Relaxed surfaces of NbZnRh4Mg4 (Cmmm)

Miller indices refer to the conventional cell with roughly a = 4.3 Å, b = 16.9 Å, c = 4.3 Å. A slab's termination, or an adsorbate's site, needn't be the most stable one. Unless it was free, the lattice is the bulk crystal's, which may come from another functional.

A (010) slab (4 Mg, 1 Nb, 4 Rh and 1 Zn atoms), relaxed in RPBE:
10
Lattice="4.4049 0 0 0 4.409 0 0 0 21.1579" pbc="T T F"
Mg 0 0 7.415
Mg 2.202 2.205 7.49
Rh 2.202 0 9.023
Rh 0 2.205 9.023
Nb 0 0 10.579
Zn 2.202 2.205 10.579
Rh 2.202 0 12.135
Rh 0 2.205 12.135
Mg 0 0 13.743
Mg 2.202 2.205 13.668

A (010) slab with CO added as an adsorbate (1 C, 8 Mg, 2 Nb, 1 O, 8 Rh and 2 Zn atoms), relaxed in RPBE with the first 12 atoms held:
22
Lattice="4.4049 4.409 0 -4.4049 4.409 0 0 0 21.1579" pbc="T T F"
Mg 0 0 6.165
Mg -2.202 2.205 6.24
Mg 2.202 2.205 6.24
Mg 0 4.409 6.165
Rh 0 2.205 7.773
Rh -2.202 4.409 7.773
Rh 2.202 4.409 7.773
Rh 0 6.614 7.773
Nb 0 0 9.329
Zn -2.202 2.205 9.329
Zn 2.202 2.205 9.329
Nb 0 4.409 9.329
Rh 0.016 2.204 10.886
Rh -2.202 4.425 10.886
Rh 2.202 4.393 10.886
Rh -0.016 6.613 10.886
Mg -2.202 2.204 12.393
Mg 0 0 12.494
Mg 2.202 2.205 12.498
Mg 0 4.409 12.494
C -2.204 6.595 14.754
O -2.205 6.582 15.911

A (010) slab with CO added as an adsorbate (1 C, 8 Mg, 2 Nb, 1 O, 8 Rh and 2 Zn atoms), relaxed in RPBE with the first 12 atoms held:
22
Lattice="4.4049 4.409 0 -4.4049 4.409 0 0 0 21.1579" pbc="T T F"
Mg 0 0 6.165
Mg -2.202 2.205 6.24
Mg 2.202 2.205 6.24
Mg 0 4.409 6.165
Rh 0 2.205 7.773
Rh -2.202 4.409 7.773
Rh 2.202 4.409 7.773
Rh 0 6.614 7.773
Nb 0 0 9.329
Zn -2.202 2.205 9.329
Zn 2.202 2.205 9.329
Nb 0 4.409 9.329
Rh 2.196 4.414 10.827
Rh -2.208 4.422 10.893
Rh -0.006 6.606 10.91
Rh 0.017 2.224 10.968
Mg 2.242 2.246 12.5
Mg 4.34 4.364 12.527
Mg 2.149 6.598 12.495
Mg 0.048 4.478 12.575
C -0.135 2.197 13.053
O 0.717 2.797 13.865
